Relaxed structures: Pm-3m Ti3AlN(100) on Pnma PtSi(011)

7 cells of Ti3AlN(100) on 3 of PtSi(011), with [021] along [11-1]; the film is strained by +1.8% and −2.9% in the plane and +0.9% along its normal. The learned potential PET-MAD placed the film on the substrate, for up to three pairs of terminations. DFT then relaxed up to 6 Å on each side of the interface, with the rest of the substrate held and the rest of the film rigid, and the same atoms of each slab alone.

The interface (21 Al, 21 N, 48 Pt, 48 Si and 63 Ti atoms), relaxed in r2SCAN+rVV10:
201
Lattice="5.6106 6.9418 0 -11.2212 6.9418 0 0 0 38.4" pbc="T T F"
Si -0.97 3.049 7.636
Si -7.446 6.523 7.64
Si -1.835 6.523 7.64
Si 3.776 6.523 7.64
Si -6.581 9.991 7.636
Si -0.97 9.991 7.636
Pt -8.42 8.592 8.449
Pt -2.809 8.592 8.449
Pt 2.801 8.592 8.449
Pt -5.614 5.12 8.453
Pt -0.003 5.12 8.453
Pt -5.614 12.062 8.453
Pt -0.045 1.035 8.687
Pt -2.765 4.506 8.683
Pt 2.845 4.506 8.683
Pt -5.656 7.977 8.687
Pt -0.045 7.977 8.687
Pt -2.765 11.448 8.683
Si -4.596 3.086 9.414
Si 1.015 3.086 9.414
Si -9.436 6.558 9.418
Si -3.825 6.558 9.418
Si 1.786 6.558 9.418
Si -4.596 10.027 9.414
Si -1.773 1.318 10.565
Si -6.643 4.788 10.568
Si -1.032 4.788 10.568
Si -7.383 8.26 10.565
Si -1.773 8.26 10.565
Si -6.643 11.73 10.568
Pt -2.805 3.368 11.435
Pt -5.612 6.839 11.438
Pt -0.002 6.839 11.438
Pt -8.416 10.31 11.435
Pt -2.805 10.31 11.435
Pt -5.612 13.781 11.438
Pt 0.022 2.785 11.7
Pt -8.439 6.256 11.697
Pt -2.829 6.256 11.697
Pt 2.782 6.256 11.697
Pt -5.589 9.727 11.7
Pt 0.022 9.727 11.7
Si -4.616 4.842 12.573
Si 0.995 4.842 12.573
Si -9.411 8.313 12.573
Si -3.8 8.313 12.573
Si 1.81 8.313 12.573
Si -4.616 11.784 12.573
Si -6.632 6.62 13.617
Si -0.985 6.556 13.629
Si -1.813 10.078 13.622
Si -1.727 3.122 13.655
Si 4.635 6.663 13.7
Si -7.445 10.082 13.66
Pt -0.021 8.641 14.432
Pt -5.634 8.683 14.443
Pt -8.416 5.23 14.459
Pt -2.787 5.167 14.473
Pt 2.872 5.186 14.59
Pt -5.625 4.6 14.718
Pt -2.803 8.053 14.718
Pt 2.796 8.055 14.746
Pt -5.59 11.554 14.748
Pt -0.028 1.784 14.77
Pt 0.048 4.637 14.825
Pt -8.437 8.08 14.791
Si -3.838 3.184 15.532
Si -4.578 6.667 15.568
Si -3.836 10.136 15.586
Si -10.213 6.66 15.698
Si 1.065 6.652 15.653
Si 1.837 3.174 15.78
Si -1.071 8.327 16.634
Si -7.4 5.031 16.685
Si -6.54 8.407 16.732
Si -1.887 4.863 16.826
Si 3.814 4.904 16.891
Si -1.02 1.537 17.016
Pt -0.057 10.398 17.352
Pt -2.805 7.026 17.463
Pt -5.585 10.403 17.502
Pt -8.362 7.105 17.573
Pt -2.938 2.895 17.696
Pt -0.099 6.189 17.733
Pt -5.568 6.38 17.682
Pt 2.749 6.965 17.687
Pt -2.769 9.969 17.699
Pt -5.605 13.263 17.916
Pt -8.349 9.868 18.13
Si 0.744 8.352 18.391
Si -3.591 12.053 18.609
Si 1.029 1.468 18.69
Pt -0.44 3.462 18.733
Si 1.58 4.848 18.706
Si -4.314 8.459 18.664
Si -4.319 4.711 18.875
Ti 3.952 5.015 19.963
Ti -6.794 5.06 20.022
Ti -1.662 8.036 20
Ti -1.166 1.233 20.182
Ti -6.159 9.111 20.241
Ti -2.463 4.078 20.445
Ti -4.219 6.648 20.399
Ti 1.897 7.218 20.352
N 1.882 5.153 20.462
N -10.294 8.006 20.461
Ti 0.616 9.794 20.478
Ti -3.553 10.256 20.478
Ti -8.268 7.573 20.55
N -1.454 10.027 20.617
N -5.562 10.971 20.638
N -2.989 2.138 20.724
Ti -0.232 5.51 20.696
N -2.17 6.147 20.657
N -6.335 7.002 20.662
Ti -4.852 12.868 20.666
Ti 1.428 3.117 20.803
Al 4.225 6.536 22.545
Ti 0.887 1.103 22.587
Al -0.579 3.603 22.646
Ti 1.913 5.131 22.57
Al -8.605 5.515 22.623
Ti -6.187 7.066 22.632
Al 0.188 7.566 22.606
Al -7.845 9.465 22.639
Ti -1.414 10.004 22.61
Ti -5.47 10.882 22.644
Ti -2.932 2.057 22.672
Al -4.6 4.582 22.651
Ti -2.286 6.122 22.66
Al -3.835 8.518 22.656
Ti 1.41 3.071 24.595
Ti -6.628 5.051 24.647
Ti -0.178 5.593 24.625
Ti -8.231 7.502 24.645
Ti 0.619 9.528 24.646
Ti -7.404 11.528 24.65
Ti -5.014 12.977 24.602
Ti -0.986 1.56 24.681
N -2.99 2.079 24.718
Ti -2.577 4.069 24.67
N 1.806 5.049 24.668
N -2.19 6.054 24.713
Ti -4.208 6.548 24.692
N -6.225 7.023 24.703
Ti 2.222 7.029 24.657
N -10.206 8.019 24.682
Ti -1.79 8.036 24.682
Ti -5.846 9.007 24.707
N -1.396 10.014 24.693
Ti -3.416 10.471 24.67
N -5.418 10.992 24.705
Ti -2.998 2.075 26.749
Al -0.597 3.565 26.727
Al -4.604 4.557 26.727
Ti 1.812 5.05 26.749
Al -8.612 5.548 26.727
Ti -2.196 6.041 26.749
Al 4.212 6.54 26.727
Ti -6.204 7.033 26.749
Al 0.205 7.532 26.727
Ti -10.211 8.025 26.749
Al -3.803 8.523 26.727
Al -7.81 9.515 26.727
Ti -1.395 10.008 26.749
Ti -5.402 11 26.749
Ti -1 1.58 28.797
N -3.003 2.076 28.811
Ti 1.409 3.067 28.811
Ti -2.599 4.059 28.811
Ti -6.606 5.051 28.811
N 1.806 5.051 28.811
Ti -0.199 5.547 28.797
N -2.201 6.043 28.811
Ti -4.206 6.538 28.797
N -6.209 7.035 28.811
Ti 2.21 7.034 28.811
Ti -8.214 7.53 28.797
N -10.216 8.027 28.811
Ti -1.797 8.026 28.811
Ti -5.805 9.017 28.811
Ti 0.603 9.514 28.797
N -1.4 10.01 28.811
Ti -3.405 10.505 28.797
N -5.407 11.002 28.811
Ti -7.412 11.497 28.797
Ti -5.003 12.984 28.811
Ti -3.002 2.074 30.833
Al -0.595 3.564 30.777
Al -4.603 4.556 30.777
Ti 1.808 5.049 30.833
Al -8.611 5.548 30.777
Ti -2.2 6.04 30.833
Al 4.214 6.54 30.777
Ti -6.207 7.032 30.833
Al 0.206 7.531 30.777
Ti -10.215 8.024 30.833
Al -3.801 8.523 30.777
Al -7.809 9.515 30.777
Ti -1.398 10.007 30.833
Ti -5.406 10.999 30.833

The strained slab of Pm-3m Ti3AlN(100) alone (21 Al, 21 N and 63 Ti atoms), relaxed in r2SCAN+rVV10:
105
Lattice="5.6106 6.9418 0 -11.2212 6.9418 0 0 0 24" pbc="T T F"
N -3.016 2.059 6.786
N 1.794 5.034 6.785
N -2.214 6.025 6.785
N -6.222 7.017 6.784
N -10.23 8.009 6.784
N -1.413 9.992 6.785
N -5.42 10.984 6.784
Ti -1.012 1.563 7.112
Ti 1.392 3.051 7.09
Ti -2.616 4.042 7.091
Ti -6.624 5.034 7.091
Ti -0.21 5.53 7.112
Ti -4.219 6.521 7.112
Ti 2.193 7.017 7.091
Ti -8.226 7.514 7.109
Ti -1.814 8.008 7.09
Ti -5.822 9.001 7.088
Ti 0.591 9.498 7.112
Ti -3.417 10.488 7.11
Ti -7.424 11.481 7.111
Ti -5.019 12.967 7.091
Ti -3.016 2.06 9.002
Al -0.611 3.546 8.98
Al -4.62 4.539 8.98
Ti 1.793 5.034 9.002
Al -8.627 5.53 8.979
Ti -2.214 6.026 9.002
Al 4.198 6.521 8.98
Ti -6.224 7.021 9.002
Al 0.19 7.513 8.98
Ti -10.228 8.009 9.002
Al -3.818 8.504 8.979
Al -7.825 9.497 8.979
Ti -1.415 9.992 9.002
Ti -5.42 10.982 9.001
Ti -1.012 1.562 11.063
N -3.016 2.059 11.062
Ti 1.393 3.05 11.062
Ti -2.614 4.042 11.062
Ti -6.624 5.034 11.061
N 1.793 5.034 11.062
Ti -0.21 5.529 11.063
N -2.215 6.026 11.062
Ti -4.218 6.521 11.063
N -6.222 7.017 11.062
Ti 2.193 7.017 11.061
Ti -8.225 7.515 11.064
N -10.229 8.009 11.062
Ti -1.812 8.009 11.062
Ti -5.822 9.001 11.063
Ti 0.592 9.498 11.063
N -1.413 9.992 11.062
Ti -3.417 10.486 11.064
N -5.42 10.984 11.062
Ti -7.423 11.481 11.063
Ti -5.016 12.967 11.061
Ti -3.013 2.057 13.127
Al -0.613 3.547 13.105
Al -4.62 4.539 13.105
Ti 1.796 5.032 13.127
Al -8.628 5.53 13.105
Ti -2.212 6.024 13.127
Al 4.197 6.522 13.105
Ti -6.22 7.015 13.127
Al 0.189 7.514 13.105
Ti -10.227 8.007 13.127
Al -3.819 8.505 13.105
Al -7.826 9.497 13.105
Ti -1.41 9.99 13.127
Ti -5.418 10.982 13.127
Ti -1.016 1.562 15.174
N -3.019 2.058 15.189
Ti 1.393 3.049 15.188
Ti -2.615 4.041 15.188
Ti -6.622 5.033 15.188
N 1.79 5.034 15.189
Ti -0.215 5.529 15.174
N -2.217 6.025 15.189
Ti -4.222 6.521 15.174
N -6.225 7.017 15.189
Ti 2.195 7.016 15.188
Ti -8.23 7.512 15.174
N -10.232 8.009 15.189
Ti -1.813 8.008 15.188
Ti -5.821 8.999 15.188
Ti 0.587 9.496 15.174
N -1.416 9.992 15.189
Ti -3.421 10.487 15.174
N -5.423 10.984 15.189
Ti -7.428 11.479 15.174
Ti -5.019 12.966 15.188
Ti -3.017 2.056 17.211
Al -0.611 3.546 17.154
Al -4.619 4.538 17.154
Ti 1.792 5.031 17.211
Al -8.626 5.53 17.154
Ti -2.216 6.022 17.211
Al 4.198 6.522 17.154
Ti -6.223 7.014 17.211
Al 0.19 7.513 17.154
Ti -10.231 8.006 17.211
Al -3.817 8.505 17.154
Al -7.825 9.497 17.154
Ti -1.414 9.989 17.211
Ti -5.422 10.981 17.211

The interface (21 Al, 21 N, 48 Pt, 48 Si and 63 Ti atoms), relaxed in r2SCAN+rVV10:
201
Lattice="5.6106 6.9418 0 -11.2212 6.9418 0 0 0 38.4" pbc="T T F"
Si -0.97 3.049 7.686
Si -7.446 6.523 7.691
Si -1.835 6.523 7.691
Si 3.776 6.523 7.691
Si -6.581 9.991 7.686
Si -0.97 9.991 7.686
Pt -5.614 5.12 8.503
Pt -0.003 5.12 8.503
Pt -8.42 8.592 8.499
Pt -2.809 8.592 8.499
Pt 2.801 8.592 8.499
Pt -5.614 12.062 8.503
Pt -0.045 1.035 8.737
Pt -2.765 4.506 8.733
Pt 2.845 4.506 8.733
Pt -5.656 7.977 8.737
Pt -0.045 7.977 8.737
Pt -2.765 11.448 8.733
Si -4.596 3.086 9.464
Si 1.015 3.086 9.464
Si -9.436 6.558 9.468
Si -3.825 6.558 9.468
Si 1.786 6.558 9.468
Si -4.596 10.027 9.464
Si -1.773 1.318 10.616
Si -6.643 4.788 10.619
Si -1.032 4.788 10.619
Si -7.383 8.26 10.616
Si -1.773 8.26 10.616
Si -6.643 11.73 10.619
Pt -2.805 3.368 11.486
Pt -5.612 6.839 11.489
Pt -0.002 6.839 11.489
Pt -8.416 10.31 11.486
Pt -2.805 10.31 11.486
Pt -5.612 13.781 11.489
Pt 0.022 2.785 11.75
Pt -8.439 6.256 11.748
Pt -2.829 6.256 11.748
Pt 2.782 6.256 11.748
Pt -5.589 9.727 11.75
Pt 0.022 9.727 11.75
Si -4.616 4.842 12.623
Si 0.995 4.842 12.623
Si -9.411 8.313 12.623
Si -3.8 8.313 12.623
Si 1.81 8.313 12.623
Si -4.616 11.784 12.623
Si -1.806 3.121 13.69
Si -6.663 6.571 13.682
Si -0.979 6.615 13.695
Si 4.604 6.609 13.684
Si -7.435 10.047 13.669
Si -1.777 10.12 13.707
Pt -5.618 8.634 14.427
Pt 2.805 5.195 14.47
Pt -0.04 1.734 14.596
Pt -2.729 5.193 14.572
Pt -0.016 8.679 14.594
Pt -8.401 5.2 14.697
Pt -5.564 4.59 14.82
Pt 0.013 4.6 14.843
Pt -2.759 8.097 14.831
Pt 2.778 8.088 14.789
Pt -5.614 11.498 14.759
Pt -8.462 8.061 14.858
Si -4.515 6.664 15.498
Si 1.766 3.2 15.647
Si -10.281 6.631 15.694
Si 0.987 6.669 15.686
Si -3.795 10.115 15.726
Si -3.825 3.187 15.786
Si 3.823 4.908 16.681
Si -6.627 8.312 16.658
Si -0.979 1.518 16.88
Si -7.436 4.901 16.943
Si -1.783 4.89 16.88
Si -1.024 8.401 16.86
Pt -5.568 10.414 17.438
Pt 2.752 7.03 17.452
Pt -5.5 6.25 17.564
Pt -8.338 9.784 17.71
Pt -2.767 7.025 17.799
Pt 0.012 10.39 17.75
Pt -0.039 6.3 17.922
Pt -5.761 13.291 17.87
Pt -2.781 2.908 17.969
Pt 0.001 3.483 18.02
Pt -8.113 6.98 18.133
Pt -2.795 9.86 18.082
Si -4.762 8.336 18.429
Si 2.008 5.045 18.515
Si 1.127 1.413 18.59
Si -3.933 11.93 18.595
Si 1.033 8.306 18.735
Si -3.852 5.117 18.966
Ti -1.609 4.656 20.166
Ti -1.125 8.734 20.163
Ti -6.082 5.791 20.292
Ti 3.119 7.633 20.294
Ti -4.97 9.837 20.345
Al -4.207 3.147 20.411
Ti 2.069 3.57 20.423
Al -3.429 7.284 20.395
Al -7.499 8.247 20.363
Al -6.645 12.161 20.356
Al -0.244 2.225 20.537
Al 0.61 6.196 20.474
Ti -9.869 6.678 20.451
Al -2.629 11.117 20.565
Ti -3.841 5.229 22.126
N -1.848 4.724 22.291
N -5.844 5.705 22.337
Ti -1.423 6.701 22.283
Ti -5.468 7.692 22.342
N -1.026 8.675 22.303
Ti -0.611 10.652 22.348
Ti -2.241 2.739 22.384
Ti 0.14 4.208 22.432
Ti 2.557 5.725 22.409
N 2.976 7.693 22.369
Ti 0.976 8.207 22.355
Ti -3.027 9.142 22.398
N -5.056 9.661 22.416
Ti -7.051 10.183 22.434
N 2.17 3.745 22.458
Ti -7.83 6.225 22.504
N -9.858 6.691 22.494
Ti 4.95 7.168 22.49
Ti -9.423 8.682 22.496
Ti -4.66 11.64 22.481
Al -4.246 3.236 24.434
Ti -1.912 4.782 24.417
Ti -5.743 5.662 24.432
Al -3.427 7.181 24.428
Ti -1.006 8.639 24.427
Al -0.26 2.243 24.475
Ti 2.147 3.753 24.494
Al 0.545 6.209 24.452
Ti -9.852 6.697 24.513
Ti 2.892 7.744 24.459
Al -7.428 8.185 24.486
Ti -4.995 9.607 24.476
Al -2.607 11.146 24.466
Al -6.658 12.148 24.488
Ti -2.237 2.73 26.533
N 2.171 3.721 26.527
Ti 0.166 4.218 26.535
N -1.837 4.713 26.527
Ti -3.841 5.21 26.535
N -5.844 5.705 26.527
Ti 2.573 5.705 26.533
Ti -7.849 6.202 26.535
N -9.852 6.696 26.527
Ti -1.435 6.697 26.533
Ti 4.975 7.193 26.535
Ti -5.443 7.688 26.533
N 2.973 7.688 26.527
Ti 0.968 8.185 26.535
Ti -9.45 8.68 26.533
N -1.035 8.68 26.527
Ti -3.04 9.177 26.535
N -5.043 9.671 26.527
Ti -7.047 10.168 26.535
Ti -0.633 10.663 26.533
Ti -4.641 11.655 26.533
Al -0.232 2.238 28.603
Al -4.24 3.23 28.603
Ti 2.172 3.725 28.595
Ti -1.835 4.717 28.595
Ti -5.843 5.709 28.595
Al 0.569 6.205 28.603
Ti -9.851 6.7 28.595
Al -3.438 7.196 28.603
Ti 2.974 7.692 28.595
Al -7.446 8.188 28.603
Ti -1.034 8.684 28.595
Ti -5.042 9.675 28.595
Al -2.637 11.163 28.603
Al -6.645 12.155 28.603
Ti -2.238 2.73 30.473
Ti 0.169 4.221 30.479
Ti -3.839 5.213 30.479
Ti 2.571 5.705 30.473
Ti -7.846 6.205 30.479
Ti -1.437 6.697 30.473
Ti 4.978 7.196 30.479
Ti -5.444 7.689 30.473
Ti 0.97 8.188 30.479
Ti -9.452 8.681 30.473
Ti -3.037 9.18 30.479
Ti -7.045 10.171 30.479
Ti -0.635 10.664 30.473
Ti -4.643 11.656 30.473
N 2.173 3.722 30.811
N -1.834 4.714 30.811
N -5.842 5.705 30.811
N -9.85 6.697 30.811
N 2.975 7.689 30.811
N -1.033 8.68 30.811
N -5.04 9.672 30.811

The strained slab of Pm-3m Ti3AlN(100) alone (21 Al, 21 N and 63 Ti atoms), relaxed in r2SCAN+rVV10:
105
Lattice="5.6106 6.9418 0 -11.2212 6.9418 0 0 0 24" pbc="T T F"
Al -0.235 2.228 6.824
Al -4.243 3.219 6.824
Ti 2.169 3.715 6.8
Ti -1.838 4.707 6.8
Ti -5.846 5.699 6.8
Al 0.566 6.194 6.824
Ti -9.854 6.69 6.8
Al -3.441 7.186 6.824
Ti 2.971 7.682 6.8
Al -7.449 8.178 6.824
Ti -1.037 8.674 6.8
Ti -5.044 9.665 6.8
Al -2.64 11.153 6.824
Al -6.647 12.144 6.824
N 2.17 3.715 8.801
N -1.838 4.707 8.801
N -5.846 5.698 8.801
N -9.853 6.69 8.801
N 2.971 7.682 8.801
N -1.037 8.673 8.801
N -5.044 9.665 8.801
Ti -2.239 2.723 8.852
Ti 0.166 4.211 8.875
Ti -3.842 5.202 8.875
Ti 2.57 5.698 8.852
Ti -7.85 6.194 8.875
Ti -1.438 6.69 8.852
Ti 4.975 7.186 8.875
Ti -5.445 7.682 8.852
Ti 0.967 8.178 8.875
Ti -9.453 8.673 8.852
Ti -3.04 9.169 8.875
Ti -7.048 10.161 8.875
Ti -0.636 10.657 8.852
Ti -4.644 11.648 8.852
Al -0.235 2.227 10.877
Al -4.243 3.219 10.877
Ti 2.169 3.715 10.868
Ti -1.838 4.707 10.868
Ti -5.846 5.698 10.868
Al 0.567 6.194 10.877
Ti -9.853 6.69 10.868
Al -3.441 7.186 10.877
Ti 2.971 7.682 10.868
Al -7.449 8.178 10.877
Ti -1.037 8.674 10.868
Ti -5.044 9.665 10.868
Al -2.64 11.152 10.877
Al -6.647 12.144 10.877
Ti -2.238 2.723 12.935
N 2.17 3.714 12.929
Ti 0.165 4.211 12.936
N -1.838 4.706 12.929
Ti -3.843 5.203 12.936
N -5.845 5.698 12.929
Ti 2.571 5.698 12.935
Ti -7.85 6.195 12.936
N -9.853 6.689 12.929
Ti -1.436 6.69 12.935
Ti 4.974 7.187 12.936
Ti -5.444 7.681 12.935
N 2.971 7.681 12.929
Ti 0.967 8.178 12.936
Ti -9.452 8.673 12.935
N -1.036 8.673 12.929
Ti -3.041 9.17 12.936
N -5.044 9.665 12.929
Ti -7.049 10.162 12.936
Ti -0.635 10.656 12.935
Ti -4.643 11.648 12.935
Al -0.234 2.231 15.005
Al -4.241 3.223 15.005
Ti 2.171 3.719 14.997
Ti -1.837 4.71 14.997
Ti -5.845 5.702 14.997
Al 0.568 6.198 15.005
Ti -9.852 6.694 14.997
Al -3.44 7.19 15.005
Ti 2.972 7.685 14.997
Al -7.447 8.181 15.005
Ti -1.035 8.677 14.997
Ti -5.043 9.669 14.997
Al -2.638 11.156 15.005
Al -6.646 12.148 15.005
Ti -2.24 2.724 16.875
Ti 0.167 4.215 16.881
Ti -3.84 5.206 16.881
Ti 2.569 5.699 16.875
Ti -7.848 6.198 16.881
Ti -1.438 6.69 16.875
Ti 4.976 7.19 16.881
Ti -5.446 7.682 16.875
Ti 0.969 8.181 16.881
Ti -9.453 8.674 16.875
Ti -3.039 9.173 16.881
Ti -7.046 10.165 16.881
Ti -0.637 10.657 16.875
Ti -4.644 11.649 16.875
N 2.172 3.715 17.213
N -1.836 4.707 17.213
N -5.843 5.699 17.213
N -9.851 6.69 17.213
N 2.973 7.682 17.213
N -1.034 8.674 17.213
N -5.042 9.665 17.213
